Relaxed structures: CuPd(110) on CaF2(111) (fluorite structure)

The metal film is strained to fit the substrate, and the learned potential PET-MAD placed it. DFT then relaxed the substrate's upper half and the film's two nearest planes, with the rest of the film rigid.

The interface (24 Ca, 32 Cu, 48 F and 32 Pd atoms), relaxed in r2SCAN+rVV10:
136
Lattice="7.6596 6.6334 0 -7.6596 6.6334 0 0 0 27.5915" pbc="T T F"
F 0.004 2.212 5.5
F -5.74 5.528 5.5
F -1.91 5.528 5.5
F 1.919 5.528 5.5
F 5.749 5.528 5.5
F -3.825 8.845 5.5
F 0.004 8.845 5.5
F 3.834 8.845 5.5
Ca -3.829 4.42 6.313
Ca 0.001 4.42 6.313
Ca 3.831 4.42 6.313
Ca -5.743 7.737 6.313
Ca -1.914 7.737 6.313
Ca 1.916 7.737 6.313
Ca 5.746 7.737 6.313
Ca 0.001 11.054 6.313
F -1.913 3.316 7.116
F 1.917 3.316 7.116
F -7.657 6.633 7.116
F -3.827 6.633 7.116
F 0.002 6.633 7.116
F 3.832 6.633 7.116
F -1.912 9.95 7.116
F 1.917 9.95 7.116
F -3.829 4.422 8.659
F 0.001 4.422 8.659
F 3.83 4.422 8.659
F -5.744 7.739 8.659
F -1.914 7.739 8.659
F 1.916 7.739 8.659
F 5.745 7.739 8.659
F 0.001 11.056 8.659
Ca 0 0 9.454
Ca -1.915 3.317 9.454
Ca 1.915 3.317 9.454
Ca -3.83 6.633 9.454
Ca 0 6.633 9.454
Ca 3.83 6.633 9.454
Ca -1.915 9.95 9.454
Ca 1.915 9.95 9.454
F -5.746 5.522 10.24
F -1.919 5.528 10.25
F 1.913 5.522 10.242
F 5.746 5.527 10.246
F 0 2.212 10.255
F -0.006 8.841 10.253
F -3.831 8.85 10.253
F 3.839 8.85 10.252
F -1.893 3.336 11.819
F 1.911 3.308 11.815
F -7.658 6.631 11.793
F -3.841 6.642 11.79
F -0.005 6.611 11.797
F 3.823 6.632 11.782
F 1.915 9.935 11.793
F -1.928 9.962 11.809
Ca -0.002 2.199 12.604
Ca -5.743 5.52 12.568
Ca -1.92 5.537 12.598
Ca 1.918 5.529 12.572
Ca 5.742 5.534 12.584
Ca -3.836 8.845 12.599
Ca -0.011 8.835 12.585
Ca 3.83 8.845 12.586
F -3.838 4.441 13.33
F -1.932 7.739 13.327
F 1.901 7.718 13.336
F 5.724 7.731 13.319
F 0.019 11.049 13.33
F 0.049 4.423 13.438
F 3.818 4.464 13.381
F -5.762 7.702 13.386
Cu 0.576 4.407 15.66
Pd -4.157 5.239 15.745
Cu 3.511 5.236 15.718
Cu -6.078 6.923 15.72
Pd 1.582 6.919 15.74
Pd 0.599 11.046 15.723
Pd -0.355 1.917 15.85
Pd 2.527 2.762 15.807
Cu -2.248 3.589 15.816
Pd -1.309 6.089 15.839
Cu -3.213 7.735 15.785
Pd 4.459 7.74 15.784
Cu 2.531 9.399 15.826
Pd -2.248 10.204 15.813
Cu 6.352 6.067 15.853
Cu -0.34 8.556 15.856
Pd -0.791 4.021 17.839
Pd 2.034 4.842 17.784
Pd -7.49 6.49 17.847
Cu 0.167 6.527 17.84
Pd -4.66 7.293 17.829
Cu 2.999 7.318 17.826
Cu -0.808 10.657 17.841
Cu 2.051 11.45 17.8
Cu 1.108 2.348 17.863
Cu -2.755 5.637 17.85
Pd 4.891 5.644 17.857
Pd -1.796 8.147 17.872
Cu 5.875 8.125 17.872
Pd 1.099 8.998 17.874
Cu -3.714 9.8 17.855
Pd 3.974 9.794 17.865
Pd -0.342 1.927 19.924
Pd 2.53 2.756 19.924
Cu -2.257 3.585 19.924
Cu 0.615 4.414 19.924
Pd -4.172 5.244 19.924
Cu 3.487 5.244 19.924
Pd -1.3 6.073 19.924
Cu 6.36 6.073 19.924
Cu -6.087 6.902 19.924
Pd 1.573 6.902 19.924
Cu -3.215 7.731 19.924
Pd 4.445 7.731 19.924
Cu -0.342 8.56 19.924
Cu 2.53 9.39 19.924
Pd -2.257 10.219 19.924
Pd 0.615 11.048 19.924
Cu 1.094 2.341 22.021
Pd -0.821 4 22.021
Pd 2.051 4.829 22.021
Cu -2.736 5.658 22.021
Pd 4.924 5.658 22.021
Cu 0.136 6.487 22.021
Pd -4.651 7.317 22.021
Cu 3.009 7.317 22.021
Pd -1.778 8.146 22.021
Cu 5.881 8.146 22.021
Pd 1.094 8.975 22.021
Cu -3.693 9.804 22.021
Pd 3.966 9.804 22.021
Cu -0.821 10.633 22.021
Cu 2.051 11.462 22.021
Pd 0.137 13.121 22.021

The substrate's slab alone (24 Ca and 48 F atoms), relaxed in r2SCAN+rVV10:
72
Lattice="7.6596 6.6334 0 -7.6596 6.6334 0 0 0 27.5915" pbc="T T F"
F 0.004 2.212 5.5
F -5.74 5.528 5.5
F -1.91 5.528 5.5
F 1.919 5.528 5.5
F 5.749 5.528 5.5
F -3.825 8.845 5.5
F 0.004 8.845 5.5
F 3.834 8.845 5.5
Ca -3.829 4.42 6.313
Ca 0.001 4.42 6.313
Ca 3.831 4.42 6.313
Ca -5.743 7.737 6.313
Ca -1.914 7.737 6.313
Ca 1.916 7.737 6.313
Ca 5.746 7.737 6.313
Ca 0.001 11.054 6.313
F -1.913 3.316 7.116
F 1.917 3.316 7.116
F -7.657 6.633 7.116
F -3.827 6.633 7.116
F 0.002 6.633 7.116
F 3.832 6.633 7.116
F -1.912 9.95 7.116
F 1.917 9.95 7.116
F -3.829 4.422 8.659
F 0.001 4.422 8.659
F 3.83 4.422 8.659
F -5.744 7.739 8.659
F -1.914 7.739 8.659
F 1.916 7.739 8.659
F 5.745 7.739 8.659
F 0.001 11.056 8.659
Ca 0 0 9.454
Ca -1.915 3.317 9.454
Ca 1.915 3.317 9.454
Ca -3.83 6.633 9.454
Ca 0 6.633 9.454
Ca 3.83 6.633 9.454
Ca -1.915 9.95 9.454
Ca 1.915 9.95 9.454
F 0 2.211 10.252
F -5.745 5.528 10.252
F -1.915 5.528 10.252
F 1.915 5.528 10.252
F 5.745 5.528 10.252
F -3.83 8.845 10.252
F 0 8.845 10.252
F 3.83 8.845 10.252
F -1.917 3.314 11.797
F 1.913 3.314 11.797
F -3.831 6.631 11.797
F -0.002 6.631 11.797
F 3.828 6.631 11.797
F 7.658 6.631 11.797
F -1.917 9.947 11.797
F 1.913 9.947 11.797
Ca -0.004 2.21 12.597
Ca -5.749 5.526 12.597
Ca -1.919 5.526 12.597
Ca 1.91 5.526 12.597
Ca 5.74 5.526 12.597
Ca -3.834 8.843 12.597
Ca -0.005 8.843 12.597
Ca 3.825 8.843 12.597
F -3.834 4.42 13.413
F -0.004 4.42 13.413
F 3.826 4.42 13.413
F -5.748 7.736 13.413
F -1.919 7.736 13.413
F 1.911 7.736 13.413
F 5.741 7.736 13.413
F -0.004 11.053 13.413

The strained film alone (32 Cu and 32 Pd atoms), relaxed in r2SCAN+rVV10:
64
Lattice="7.6596 6.6334 0 -7.6596 6.6334 0 0 0 27.5915" pbc="T T F"
Pd -0.355 1.927 15.697
Pd 2.517 2.756 15.697
Cu -2.27 3.585 15.683
Cu 0.603 4.414 15.683
Pd -4.185 5.243 15.697
Cu 3.475 5.243 15.683
Pd -1.312 6.073 15.697
Cu 6.347 6.073 15.683
Cu -6.1 6.902 15.683
Pd 1.56 6.902 15.697
Cu -3.227 7.731 15.683
Pd 4.432 7.731 15.697
Cu -0.355 8.56 15.683
Cu 2.518 9.389 15.683
Pd -2.27 10.218 15.697
Pd 0.602 11.048 15.697
Cu 1.081 2.342 17.747
Pd -0.833 4.001 17.749
Pd 2.039 4.83 17.749
Cu -2.748 5.659 17.747
Pd 4.911 5.659 17.748
Cu 0.124 6.488 17.747
Pd -4.663 7.317 17.749
Cu 2.996 7.318 17.747
Pd -1.791 8.147 17.749
Cu 5.869 8.147 17.747
Pd 1.081 8.976 17.748
Cu -3.706 9.805 17.747
Pd 3.954 9.805 17.748
Cu -0.833 10.634 17.747
Cu 2.039 11.463 17.747
Pd 0.124 13.122 17.749
Pd -0.353 1.927 19.826
Pd 2.519 2.756 19.826
Cu -2.268 3.586 19.826
Cu 0.604 4.415 19.826
Pd -4.183 5.244 19.826
Cu 3.476 5.244 19.826
Pd -1.311 6.073 19.826
Cu 6.349 6.073 19.826
Cu -6.098 6.902 19.826
Pd 1.562 6.902 19.826
Cu -3.226 7.732 19.826
Pd 4.434 7.732 19.826
Cu -0.353 8.561 19.826
Cu 2.519 9.39 19.826
Pd -2.268 10.219 19.826
Pd 0.604 11.048 19.826
Cu 1.083 2.342 21.923
Pd -0.832 4 21.923
Pd 2.04 4.829 21.923
Cu -2.747 5.659 21.923
Pd 4.913 5.659 21.923
Cu 0.125 6.488 21.923
Pd -4.662 7.317 21.923
Cu 2.998 7.317 21.923
Pd -1.789 8.146 21.923
Cu 5.87 8.146 21.923
Pd 1.083 8.975 21.923
Cu -3.704 9.804 21.923
Pd 3.955 9.804 21.923
Cu -0.832 10.634 21.923
Cu 2.04 11.463 21.923
Pd 0.125 13.121 21.923
